Relaxed structures from a DFT study of Al on Sc's site paired with one Sc vacancy in ScAl (Pm-3m)

They can include metastable forms and reference structures, such as a clean host or a free molecule. Learned potentials proposed many of the starting structures, and made any amorphous part.

A periodic cell (Al55Sc52), relaxed in r2SCAN:
107
Lattice="10.111 10.111 0 10.111 0 10.111 10.111 -10.111 0" pbc="T T T"
Al 6.751 -3.412 -0.001
Al 10.123 -3.373 0.041
Al 16.862 -3.331 -0.001
Al 10.122 6.741 0.041
Al 10.101 -6.795 0.053
Al 20.212 0.052 0.053
Al 3.583 0.243 0.243
Al 6.534 0.208 0.208
Al 3.584 3.123 0.244
Al 6.535 3.16 0.207
Al 11.729 -8.427 1.684
Sc 11.873 -5.221 1.686
Sc 8.45 -5.064 1.685
Sc 15.147 -4.954 1.685
Sc 5.034 -1.789 1.684
Sc 11.789 -1.697 1.685
Sc 18.561 -1.679 1.685
Sc 8.353 -1.616 1.685
Sc 15.164 -1.649 1.685
Sc 8.544 1.684 1.684
Sc 11.849 1.685 1.685
Sc 15.171 1.684 1.685
Sc 18.515 1.684 1.684
Sc 8.353 4.986 1.685
Sc 15.165 5.017 1.685
Sc 11.789 5.065 1.685
Sc 11.872 8.587 1.684
Al 13.696 -6.988 3.125
Al 3.583 0.244 3.125
Al 6.534 0.209 3.161
Al 6.535 3.16 3.162
Al 10.122 -3.373 3.329
Al 20.212 0.052 3.316
Al 20.211 3.316 3.316
Al 10.123 6.741 3.329
Al 13.457 -3.338 3.373
Al 16.862 -3.33 3.371
Al 10.151 -0.004 3.373
Al 13.459 -0.028 3.397
Al 16.868 -0.028 3.396
Al 10.151 3.373 3.373
Al 13.46 3.397 3.397
Al 16.868 3.395 3.396
Al 13.457 6.706 3.372
Al 16.862 6.699 3.37
Sc 21.983 1.685 4.892
Sc 11.836 -5.125 4.988
Sc 15.157 -5.13 4.983
Sc 18.488 -5.107 5.004
Sc 8.377 -1.635 5.004
Sc 21.949 -1.618 4.987
Sc 8.353 1.684 4.986
Sc 15.165 1.684 5.016
Sc 18.561 1.684 5.047
Sc 15.157 8.498 4.983
Sc 11.763 -1.711 5.08
Sc 15.163 -1.706 5.075
Sc 18.584 -1.697 5.066
Sc 11.788 1.684 5.065
Sc 11.764 5.08 5.08
Sc 15.163 5.074 5.075
Sc 18.583 5.065 5.066
Sc 15.146 -8.427 5.159
Al 10.115 -3.371 6.74
Al 13.474 -3.372 6.74
Al 16.847 -3.372 6.74
Al 20.227 -3.372 6.74
Al 23.586 -3.372 6.74
Al 10.122 0.04 6.742
Al 13.456 -0.003 6.705
Al 16.863 -0.002 6.699
Al 20.234 0.04 6.739
Al 10.122 3.329 6.741
Al 20.233 3.328 6.739
Al 13.457 3.371 6.705
Al 16.863 3.369 6.699
Al 16.846 6.74 6.74
Al 16.863 -6.742 6.781
Al 23.567 -0.003 6.775
Al 26.973 -0.001 6.782
Al 23.567 3.372 6.775
Sc 15.146 1.683 8.321
Sc 18.56 -8.427 8.433
Sc 15.163 -5.037 8.405
Sc 18.583 -5.046 8.415
Sc 21.874 -1.712 8.4
Sc 25.273 -1.706 8.406
Sc 21.899 1.684 8.416
Sc 21.873 5.08 8.401
Sc 18.582 8.414 8.415
Sc 21.948 -5.125 8.493
Sc 11.837 -1.618 8.493
Sc 15.157 -1.615 8.497
Sc 18.488 -1.635 8.476
Sc 18.465 1.683 8.495
Sc 25.275 1.684 8.464
Sc 15.157 4.981 8.498
Sc 18.487 5.004 8.477
Sc 11.871 1.684 8.587
Al 16.868 -6.715 10.085
Al 23.568 -3.338 10.108
Al 20.263 -0.005 10.108
Al 23.569 -0.029 10.084
Al 26.979 -0.028 10.085
Al 20.262 3.373 10.108
Al 23.57 3.397 10.084
Al 23.568 6.705 10.108

A periodic cell (Al55Sc52), relaxed in r2SCAN:
107
Lattice="10.111 10.111 0 10.111 0 10.111 10.111 -10.111 0" pbc="T T T"
Al 10.165 -3.404 0.007
Al 10.16 0.019 0.004
Al 13.461 3.321 0.004
Al 16.884 3.315 0.006
Al 6.729 3.396 0.011
Al 10.118 3.363 0.044
Al 10.084 6.752 0.011
Al 3.572 -3.145 0.222
Al 6.517 -3.147 0.222
Al 3.58 -0.211 0.183
Al 6.514 -0.203 0.222
Al 11.876 -8.506 1.685
Sc 11.79 -5.193 1.685
Sc 8.369 -5 1.685
Sc 15.156 -5.014 1.685
Sc 8.546 -1.685 1.685
Sc 11.844 -1.707 1.685
Sc 15.159 -1.679 1.685
Sc 18.494 -1.675 1.685
Sc 8.329 1.61 1.685
Sc 15.187 1.636 1.685
Sc 11.786 1.694 1.685
Sc 18.672 1.69 1.685
Sc 4.934 1.797 1.685
Sc 15.165 4.934 1.685
Sc 8.433 5.047 1.685
Sc 11.87 5.151 1.685
Sc 11.684 8.547 1.685
Al 6.517 -3.147 3.147
Al 6.514 -0.203 3.148
Al 13.683 6.966 3.148
Al 3.58 -0.211 3.187
Al 10.118 3.363 3.325
Al 13.49 -6.697 3.389
Al 16.84 -6.715 3.359
Al 10.165 -3.404 3.363
Al 13.444 -3.417 3.389
Al 16.872 -3.392 3.386
Al 20.195 -3.359 3.358
Al 10.159 0.019 3.365
Al 13.438 0.042 3.389
Al 16.897 0.036 3.39
Al 20.177 -0.009 3.389
Al 13.461 3.321 3.365
Al 16.884 3.315 3.363
Al 20.207 3.384 3.381
Sc 21.971 1.621 4.853
Sc 15.181 -8.496 4.988
Sc 8.362 -1.674 4.979
Sc 15.153 -1.673 5.003
Sc 21.977 -1.701 4.988
Sc 8.384 1.636 5.005
Sc 11.845 5.096 5.005
Sc 15.154 5.119 4.979
Sc 18.46 5.132 5.007
Sc 11.774 -5.093 5.072
Sc 15.18 -5.058 5.076
Sc 18.572 -5.092 5.071
Sc 11.781 -1.681 5.059
Sc 18.539 -1.7 5.076
Sc 11.758 1.722 5.104
Sc 15.161 1.699 5.06
Sc 18.574 1.707 5.072
Sc 15.171 8.421 5.192
Al 13.492 -6.761 6.714
Al 16.836 -6.751 6.747
Al 10.12 -3.356 6.734
Al 13.461 -3.383 6.693
Al 16.858 -3.377 6.697
Al 20.231 -3.356 6.747
Al 13.451 0.029 6.719
Al 16.863 0.018 6.693
Al 20.242 -0.012 6.714
Al 16.836 3.361 6.734
Al 20.225 3.367 6.705
Al 20.225 -6.744 6.776
Al 23.572 -3.383 6.787
Al 10.131 -0.011 6.766
Al 23.562 0.029 6.762
Al 26.974 0.018 6.787
Al 13.492 3.35 6.766
Al 16.858 6.734 6.784
Sc 15.17 -1.69 8.289
Sc 18.574 -8.405 8.408
Sc 21.885 -5.093 8.409
Sc 21.892 -1.681 8.421
Sc 21.869 1.722 8.377
Sc 25.273 1.699 8.421
Sc 18.572 5.019 8.41
Sc 15.18 5.053 8.405
Sc 18.539 8.412 8.405
Sc 15.154 -4.992 8.502
Sc 18.46 -4.98 8.473
Sc 11.866 -1.701 8.493
Sc 18.473 -1.674 8.502
Sc 25.264 -1.673 8.478
Sc 15.181 1.615 8.493
Sc 18.495 1.635 8.476
Sc 21.956 5.096 8.476
Sc 11.86 1.621 8.627
Al 20.207 -6.727 10.1
Al 23.601 -6.696 10.092
Al 23.555 -3.417 10.091
Al 23.549 0.042 10.091
Al 27.008 0.036 10.091
Al 30.288 -0.009 10.092
Al 16.872 6.719 10.095

A periodic cell (Al55Sc52), relaxed in r2SCAN:
107
Lattice="10.111 10.111 0 10.111 0 10.111 10.111 -10.111 0" pbc="T T T"
Al 10.101 -3.34 0.015
Al 10.095 -0.007 0.041
Al 13.488 3.386 0.041
Al 16.822 3.38 0.015
Al 13.458 -6.754 0.121
Al 20.235 0.022 0.121
Al 6.692 3.337 0.099
Al 10.117 3.365 0.138
Al 10.144 6.79 0.099
Al 10.192 -6.822 0.165
Al 5 -1.629 1.504
Sc 4.851 1.408 1.514
Sc 12.073 8.63 1.514
Sc 15.165 -1.684 1.637
Al 11.94 -8.57 1.657
Sc 8.41 -5.039 1.681
Sc 11.818 -5.015 1.713
Sc 15.147 -5.008 1.67
Sc 8.305 -1.696 1.669
Sc 11.818 -1.69 1.679
Sc 18.489 -1.666 1.67
Sc 8.374 1.633 1.709
Sc 11.835 1.646 1.699
Sc 15.171 1.663 1.679
Sc 18.497 1.663 1.713
Sc 8.387 5.094 1.726
Sc 11.849 5.108 1.709
Sc 15.177 5.176 1.669
Al 10.178 -6.808 3.214
Al 13.536 -6.792 3.239
Al 20.273 -0.055 3.24
Al 6.632 -3.262 3.347
Al 6.599 -0.072 3.33
Al 10.095 -0.047 3.34
Al 6.623 3.307 3.254
Al 10.115 3.366 3.28
Al 13.527 3.386 3.34
Al 10.175 6.859 3.254
Al 13.553 6.882 3.329
Al 10.085 -3.31 3.354
Al 13.53 -3.316 3.412
Al 16.799 -3.318 3.399
Al 13.527 -0.045 3.397
Al 16.797 -0.048 3.412
Al 16.791 3.396 3.354
Al 13.618 9.975 3.411
Sc 21.929 1.663 4.867
Sc 15.161 -8.442 5.037
Sc 11.804 -5.08 4.986
Sc 18.541 -5.06 5.031
Sc 21.924 -1.68 5.037
Sc 8.407 1.705 4.994
Sc 11.791 1.69 4.988
Sc 18.562 1.677 4.986
Sc 18.544 5.048 4.971
Sc 11.776 5.074 4.995
Sc 15.179 -5.091 5.06
Sc 8.384 -1.653 5.067
Sc 11.774 -1.685 5.079
Sc 18.572 -1.698 5.06
Sc 15.166 1.708 5.079
Sc 15.134 5.097 5.067
Sc 15.161 -1.679 5.152
Sc 15.193 8.399 5.195
Al 10.138 0.105 6.74
Al 20.252 0.055 6.712
Al 23.531 0.061 6.745
Al 10.189 3.292 6.748
Al 13.376 3.343 6.74
Al 23.537 3.341 6.712
Al 16.892 3.386 6.712
Al 20.241 3.351 6.671
Al 20.206 6.7 6.712
Al 16.9 -10.021 6.797
Al 16.873 -6.782 6.758
Al 13.469 -3.387 6.763
Al 20.263 -3.391 6.758
Al 23.503 -3.419 6.797
Al 16.829 -3.348 6.811
Al 16.868 0.013 6.763
Al 13.421 0.06 6.75
Al 16.93 6.662 6.791
Sc 15.151 -5.072 8.404
Sc 18.57 -5.089 8.439
Sc 11.768 -1.672 8.419
Sc 18.552 -1.67 8.404
Sc 21.883 -1.655 8.422
Sc 25.279 -1.687 8.372
Sc 15.153 1.713 8.419
Sc 18.552 1.723 8.44
Sc 25.247 1.71 8.422
Sc 15.153 5 8.418
Sc 21.869 5.04 8.44
Sc 18.591 8.439 8.418
Sc 18.604 -8.387 8.493
Sc 21.868 -5.122 8.493
Sc 21.871 1.721 8.456
Sc 18.584 5.008 8.488
Sc 15.017 -1.536 8.563
Sc 11.918 1.563 8.687
Al 23.588 -3.356 10.046
Al 16.804 -3.323 10.024
Al 26.948 0.005 10.046
Al 13.498 -3.364 10.067
Al 16.845 -0.016 10.067
Al 23.597 -0.005 10.075
Al 16.85 6.741 10.055

A periodic cell (Al55Sc52), relaxed in r2SCAN:
107
Lattice="10.111 10.111 0 10.111 0 10.111 10.111 -10.111 0" pbc="T T T"
Al 13.459 -6.726 0.02
Al 10.17 -3.401 0
Al 13.455 -3.417 0.024
Al 10.166 0.003 0.001
Al 13.462 0.018 0.016
Al 16.898 0.026 0.024
Al 20.206 0.021 0.019
Al 13.478 3.315 0.001
Al 16.881 3.311 0.001
Al 6.743 3.391 0.019
Al 6.78 6.701 0.033
Al 10.089 6.737 0.018
Al 11.848 -8.479 1.631
Sc 8.399 -5.029 1.61
Sc 8.37 -1.701 1.606
Sc 15.173 -1.693 1.622
Sc 4.923 1.575 1.573
Sc 8.358 1.614 1.612
Sc 11.867 5.122 1.612
Sc 15.182 5.11 1.606
Sc 11.905 8.557 1.573
Sc 11.774 -5.17 1.705
Sc 15.162 -5.085 1.682
Sc 11.795 -1.708 1.683
Sc 18.566 -1.682 1.681
Sc 11.786 1.695 1.693
Sc 15.189 1.685 1.684
Sc 18.651 1.706 1.705
Sc 8.469 5.011 1.712
Sc 5.07 -1.701 1.807
Al 13.517 -6.767 3.342
Al 13.478 -3.4 3.309
Al 16.869 -3.388 3.299
Al 10.13 -0.018 3.349
Al 13.477 0.003 3.313
Al 16.881 0.002 3.309
Al 20.247 -0.037 3.342
Al 6.703 3.333 3.331
Al 10.14 3.341 3.338
Al 13.498 3.351 3.349
Al 10.147 6.777 3.332
Al 10.122 -6.753 3.356
Al 10.125 -3.373 3.353
Al 6.744 0.02 3.389
Al 23.569 0.021 3.383
Al 16.854 3.355 3.353
Al 13.46 6.737 3.389
Al 16.88 6.712 3.399
Sc 15.176 -1.695 4.911
Sc 21.885 1.707 4.938
Sc 15.162 -8.428 5.023
Sc 8.449 -1.681 5.029
Sc 21.908 -1.681 5.024
Sc 8.469 1.713 5.009
Sc 11.767 5.012 5.01
Sc 15.162 5.031 5.029
Sc 18.577 5.015 5.013
Sc 11.869 -5.029 5.08
Sc 15.19 -4.995 5.114
Sc 18.503 -5.023 5.086
Sc 11.872 -1.701 5.108
Sc 18.475 -1.71 5.115
Sc 11.866 1.614 5.12
Sc 15.182 1.608 5.108
Sc 18.51 1.611 5.08
Sc 15.177 8.415 5.09
Al 16.869 -6.811 6.721
Al 20.291 -3.389 6.721
Al 6.78 0.035 6.699
Al 10.089 0.02 6.735
Al 20.281 0.003 6.709
Al 23.566 0.026 6.692
Al 23.589 3.311 6.708
Al 13.46 3.391 6.735
Al 16.879 3.401 6.71
Al 20.236 3.355 6.736
Al 13.446 6.701 6.699
Al 16.897 6.694 6.693
Al 20.191 6.712 6.71
Al 10.147 3.333 6.775
Al 13.704 -3.165 6.944
Al 16.642 -3.161 6.948
Al 13.697 -0.216 6.931
Al 16.645 -0.223 6.944
Sc 18.566 -8.427 8.428
Sc 15.176 -5.199 8.414
Sc 21.908 -5.086 8.428
Sc 18.475 -4.995 8.4
Sc 11.671 -1.701 8.409
Sc 18.679 -1.695 8.414
Sc 21.968 -1.693 8.416
Sc 25.291 -1.699 8.41
Sc 18.481 1.608 8.408
Sc 25.284 1.624 8.417
Sc 21.906 1.686 8.401
Sc 15.181 1.809 8.409
Sc 18.56 5.03 8.428
Sc 15.177 5.092 8.413
Sc 21.984 5.11 8.408
Sc 18.499 8.415 8.413
Sc 11.905 1.575 8.556
Al 13.783 -0.303 9.806
Al 13.697 -3.178 9.892
Al 16.646 -3.165 9.886
Al 16.658 -0.217 9.892
Al 20.247 -6.767 10.073
Al 20.241 3.351 10.092
